Relaxed surfaces of Sb2Te (P-3m1)

Miller indices refer to the conventional cell with roughly a = 4.3 Å, c = 18.3 Å. A slab's termination, or an adsorbate's site, needn't be the most stable one. Unless it was free, the lattice is the bulk crystal's, which may come from another functional.

A (0001) slab (6 Sb and 3 Te atoms), relaxed in r2SCAN+D4:
9
Lattice="4.3089 0 0 -2.1545 3.7317 0 0 0 29.8423" pbc="T T F"
Sb 2.154 1.244 7.095
Sb 0 0 8.622
Te 0 2.488 11.265
Sb 2.154 1.244 12.949
Te 0 0 14.921
Sb 0 2.488 16.894
Te 2.154 1.244 18.577
Sb 0 0 21.221
Sb 0 2.488 22.748

A (01-13) slab (24 Sb and 12 Te atoms), relaxed in r2SCAN+D4 with the first 18 atoms held:
36
Lattice="4.3089 0 0 -2.1545 21.1341 0 0 0 24.1285" pbc="T T F"
Sb 0 5.313 10.329
Te 0 14.744 10.305
Sb 0 9.922 10.383
Sb 0 0.344 10.499
Sb 2.154 16.837 10.464
Te 0 19.157 10.482
Sb 2.154 7.259 10.58
Sb 2.154 11.868 10.635
Te 2.154 2.437 10.658
Sb 2.154 7.29 13.494
Sb 2.154 11.899 13.548
Te 2.154 16.72 13.47
Te 0 0 13.647
Sb 0 18.813 13.63
Sb 2.154 2.321 13.664
Sb 0 9.235 13.745
Te 0 4.414 13.823
Sb 0 13.844 13.8
Te 2.153 12.572 7.332
Sb -0.001 14.54 7.422
Sb 0.001 4.94 7.513
Sb 0 9.645 7.501
Te 2.154 17.058 7.486
Sb -0.001 19.283 7.455
Te 0 0.262 7.559
Sb 2.155 3.003 7.633
Sb 2.154 7.759 7.563
Sb 2.154 16.155 16.495
Te 2.155 2.1 16.643
Sb 0 9.512 16.628
Sb 2.155 11.399 16.565
Sb -0.001 14.218 16.615
Te 0 18.895 16.57
Sb 0.001 4.618 16.706
Sb 2.155 21.009 16.674
Te 2.156 6.586 16.796
